Relaxed structures: P-3m1 TiSe2(0001) on P-62m NaO(10-10)

10 cells of TiSe2(0001) on 4 of NaO(10-10), with [1-100] along [1-210]; the film is strained by −0.6% and −0.7% in the plane and +1.1% along its normal. The learned potential PET-MAD placed the film on the substrate, for up to three pairs of terminations. DFT then relaxed up to 6 Å on each side of the interface, with the rest of the substrate held and the rest of the film rigid, and the same atoms of each slab alone.

The interface (96 Na, 96 O, 40 Se and 20 Ti atoms), relaxed in r2SCAN+rVV10:
252
Lattice="0 6.1055 0 -17.6001 0 0 0 0 44.8" pbc="T T F"
Na -15.4 4.462 6.796
Na -11 4.462 6.796
Na -6.6 4.462 6.796
Na -2.2 4.462 6.796
Na -13.201 2.004 7.042
Na -8.801 2.004 7.042
Na -4.401 2.004 7.042
Na -0.001 2.004 7.042
O -16.851 6.067 6.996
O -13.959 6.073 7.011
O -12.451 6.067 6.996
O -9.559 6.073 7.011
O -8.051 6.067 6.996
O -5.159 6.073 7.011
O -3.651 6.067 6.996
O -0.759 6.073 7.011
Na -15.404 0.82 8.643
Na -11.004 0.82 8.643
Na -6.604 0.82 8.643
Na -2.204 0.82 8.643
O -16.165 3.062 8.565
O -14.642 3.068 8.56
O -11.765 3.062 8.565
O -10.242 3.068 8.56
O -7.365 3.062 8.565
O -5.842 3.068 8.56
O -2.965 3.062 8.565
O -1.442 3.068 8.56
Na -13.201 4.878 8.725
Na -8.801 4.878 8.725
Na -4.401 4.878 8.725
Na -0.001 4.878 8.725
Na -13.201 2.133 10.228
Na -8.801 2.133 10.228
Na -4.401 2.133 10.228
Na -0.001 2.133 10.228
O -16.833 0.012 10.445
O -13.967 0.009 10.448
O -12.433 0.012 10.445
O -9.567 0.009 10.448
O -8.033 0.012 10.445
O -5.167 0.009 10.448
O -3.633 0.012 10.445
O -0.767 0.009 10.448
Na -15.4 4.172 10.588
Na -11 4.172 10.588
Na -6.6 4.172 10.588
Na -2.2 4.172 10.588
Na -15.4 1.117 12.01
Na -11 1.117 12.01
Na -6.6 1.117 12.01
Na -2.2 1.117 12.01
O -16.828 3.053 12.182
O -13.972 3.053 12.182
O -12.428 3.053 12.182
O -9.572 3.053 12.182
O -8.028 3.053 12.182
O -5.172 3.053 12.182
O -3.628 3.053 12.182
O -0.772 3.053 12.182
Na -13.2 5.189 12.358
Na -8.8 5.189 12.358
Na -4.4 5.189 12.358
Na 0 5.189 12.358
O -16.162 0 13.945
O -14.638 0 13.945
O -11.762 0 13.945
O -10.238 0 13.945
O -7.362 0 13.945
O -5.838 0 13.945
O -2.962 0 13.945
O -1.438 0 13.945
Na -13.2 1.832 13.945
Na -8.8 1.832 13.945
Na -4.4 1.832 13.945
Na 0 1.832 13.945
Na -15.4 3.872 13.945
Na -11 3.872 13.945
Na -6.6 3.872 13.945
Na -2.2 3.872 13.945
Na -13.2 5.189 15.532
Na -8.8 5.189 15.532
Na -4.4 5.189 15.532
Na 0 5.189 15.532
O -16.828 3.053 15.707
O -13.972 3.053 15.707
O -12.428 3.053 15.707
O -9.572 3.053 15.707
O -8.028 3.053 15.707
O -5.172 3.053 15.707
O -3.628 3.053 15.707
O -0.772 3.053 15.707
Na -15.4 1.117 15.88
Na -11 1.117 15.88
Na -6.6 1.117 15.88
Na -2.2 1.117 15.88
Na -15.4 4.17 17.298
Na -11 4.17 17.298
Na -6.6 4.17 17.298
Na -2.2 4.17 17.298
O -16.828 0 17.47
O -13.972 0 17.47
O -12.428 0 17.47
O -9.572 0 17.47
O -8.028 0 17.47
O -5.172 0 17.47
O -3.628 0 17.47
O -0.772 0 17.47
Na -13.2 2.137 17.646
Na -8.8 2.137 17.646
Na -4.4 2.137 17.646
Na 0 2.137 17.646
Na -15.4 0.819 19.232
Na -11 0.819 19.232
Na -6.6 0.819 19.232
Na -2.2 0.819 19.232
O -16.162 3.053 19.232
O -14.638 3.053 19.232
O -11.762 3.053 19.232
O -10.238 3.053 19.232
O -7.362 3.053 19.232
O -5.838 3.053 19.232
O -2.962 3.053 19.232
O -1.438 3.053 19.232
Na -13.2 4.885 19.232
Na -8.8 4.885 19.232
Na -4.4 4.885 19.232
Na 0 4.885 19.232
Na -13.2 2.137 20.819
Na -8.8 2.137 20.819
Na -4.4 2.137 20.819
Na 0 2.137 20.819
O -16.828 0 20.995
O -13.972 0 20.995
O -12.428 0 20.995
O -9.572 0 20.995
O -8.028 0 20.995
O -5.172 0 20.995
O -3.628 0 20.995
O -0.772 0 20.995
Na -15.4 4.17 21.167
Na -11 4.17 21.167
Na -6.6 4.17 21.167
Na -2.2 4.17 21.167
Na -15.4 1.125 22.607
Na -11 1.118 22.604
Na -6.6 1.132 22.611
Na -2.201 1.138 22.615
O -16.832 3.079 22.714
O -13.965 3.067 22.719
O -12.433 3.067 22.718
O -9.569 3.071 22.717
O -8.037 3.071 22.718
O -5.167 3.083 22.713
O -3.636 3.083 22.714
O -0.764 3.079 22.717
Na -13.201 5.19 22.985
Na -8.799 5.194 22.989
Na -4.399 5.208 23.004
Na -0.002 5.204 22.998
Na -17.584 1.79 24.41
Na -13.191 1.762 24.399
Na -8.818 1.772 24.403
Na -4.408 1.801 24.413
Na -15.408 3.943 24.509
Na -10.998 3.924 24.514
Na -6.593 3.961 24.509
Na -2.202 3.978 24.51
O -16.155 0.042 24.621
O -14.641 0.034 24.621
O -11.758 0.021 24.616
O -10.245 0.023 24.615
O -7.36 0.05 24.628
O -5.845 0.057 24.628
O -2.957 0.071 24.636
O -1.442 0.067 24.636
O -13.912 3.076 26.021
O -12.476 3.061 26.049
O -8.097 3.1 26.007
O -5.132 3.118 26.048
O -3.687 3.138 26.018
O -0.703 3.126 26.012
O -16.861 3.097 26.059
O -9.534 3.067 26.065
Na -13.199 5.149 26.265
Na -17.596 5.193 26.349
Na -8.806 5.165 26.291
Na -4.404 5.206 26.391
Na -15.38 1.45 26.501
Na -11.009 1.413 26.537
Na -6.62 1.488 26.472
Na -2.196 1.524 26.454
Se -12.959 0.264 28.915
Se -9.41 0.25 28.931
Se -16.501 0.223 28.962
Se -5.883 0.201 28.985
Se -2.401 0.178 29.005
Se -14.732 3.307 28.972
Se -11.186 3.317 28.955
Se -7.642 3.291 28.996
Se -4.134 3.258 29.049
Se -0.662 3.272 29.032
Ti -14.704 1.3 30.494
Ti -11.177 1.31 30.476
Ti -7.653 1.286 30.521
Ti -0.626 1.271 30.543
Ti -16.463 4.286 30.547
Ti -12.938 4.31 30.494
Ti -9.406 4.303 30.512
Ti -4.136 1.259 30.565
Ti -5.887 4.272 30.566
Ti -2.375 4.267 30.608
Se -16.456 2.254 32.046
Se -12.945 2.274 32.008
Se -9.44 2.268 32.022
Se -14.701 5.343 32.01
Se -11.193 5.348 31.99
Se -7.683 5.333 32.032
Se -5.921 2.243 32.071
Se -2.385 2.231 32.092
Se -4.16 5.316 32.084
Se -0.616 5.324 32.068
Se -16.468 0.225 35.063
Se -12.948 0.225 35.063
Se -9.428 0.225 35.063
Se -5.908 0.225 35.063
Se -2.388 0.225 35.063
Se -14.708 3.278 35.063
Se -11.188 3.278 35.063
Se -7.668 3.278 35.063
Se -4.148 3.278 35.063
Se -0.628 3.278 35.063
Ti -14.714 1.23 36.592
Ti -11.194 1.23 36.592
Ti -7.674 1.23 36.592
Ti -4.154 1.23 36.592
Ti -0.633 1.23 36.592
Ti -16.474 4.283 36.592
Ti -12.954 4.283 36.592
Ti -9.434 4.283 36.592
Ti -5.914 4.283 36.592
Ti -2.394 4.283 36.592
Se -16.468 2.259 38.12
Se -12.948 2.259 38.12
Se -9.428 2.259 38.12
Se -5.908 2.259 38.12
Se -2.388 2.259 38.12
Se -14.708 5.311 38.12
Se -11.188 5.311 38.12
Se -7.668 5.311 38.12
Se -4.148 5.311 38.12
Se -0.628 5.311 38.12

The strained slab of P-3m1 TiSe2(0001) alone (40 Se and 20 Ti atoms), relaxed in r2SCAN+rVV10:
60
Lattice="0 6.1055 0 -17.6001 0 0 0 0 22.4" pbc="T T F"
Se -16.465 0.225 6.558
Se -12.944 0.225 6.559
Se -9.424 0.225 6.56
Se -5.904 0.225 6.559
Se -2.384 0.225 6.559
Se -14.709 3.277 6.558
Se -11.188 3.278 6.559
Se -7.668 3.277 6.559
Se -4.148 3.277 6.559
Se -0.628 3.277 6.558
Ti -14.71 1.246 8.091
Ti -11.19 1.247 8.091
Ti -7.67 1.246 8.092
Ti -4.149 1.246 8.092
Ti -0.629 1.247 8.092
Ti -16.46 4.3 8.091
Ti -12.94 4.299 8.091
Ti -9.419 4.3 8.093
Ti -5.899 4.299 8.09
Ti -2.38 4.3 8.091
Se -16.465 2.263 9.617
Se -12.945 2.263 9.617
Se -9.425 2.263 9.618
Se -5.905 2.263 9.617
Se -2.385 2.263 9.618
Se -14.709 5.316 9.617
Se -11.189 5.316 9.618
Se -7.668 5.316 9.618
Se -4.148 5.315 9.618
Se -0.629 5.316 9.618
Se -16.463 0.231 12.669
Se -12.943 0.231 12.669
Se -9.423 0.231 12.669
Se -5.903 0.231 12.669
Se -2.383 0.231 12.669
Se -14.703 3.283 12.669
Se -11.183 3.283 12.669
Se -7.663 3.283 12.669
Se -4.143 3.283 12.669
Se -0.623 3.283 12.669
Ti -14.708 1.236 14.198
Ti -11.188 1.236 14.198
Ti -7.668 1.236 14.198
Ti -4.148 1.236 14.198
Ti -0.628 1.236 14.198
Ti -16.468 4.288 14.198
Ti -12.948 4.288 14.198
Ti -9.428 4.288 14.198
Ti -5.908 4.288 14.198
Ti -2.388 4.288 14.198
Se -16.463 2.264 15.726
Se -12.943 2.264 15.726
Se -9.423 2.264 15.726
Se -5.903 2.264 15.726
Se -2.382 2.264 15.726
Se -14.703 5.317 15.726
Se -11.183 5.317 15.726
Se -7.663 5.317 15.726
Se -4.143 5.317 15.726
Se -0.623 5.317 15.726
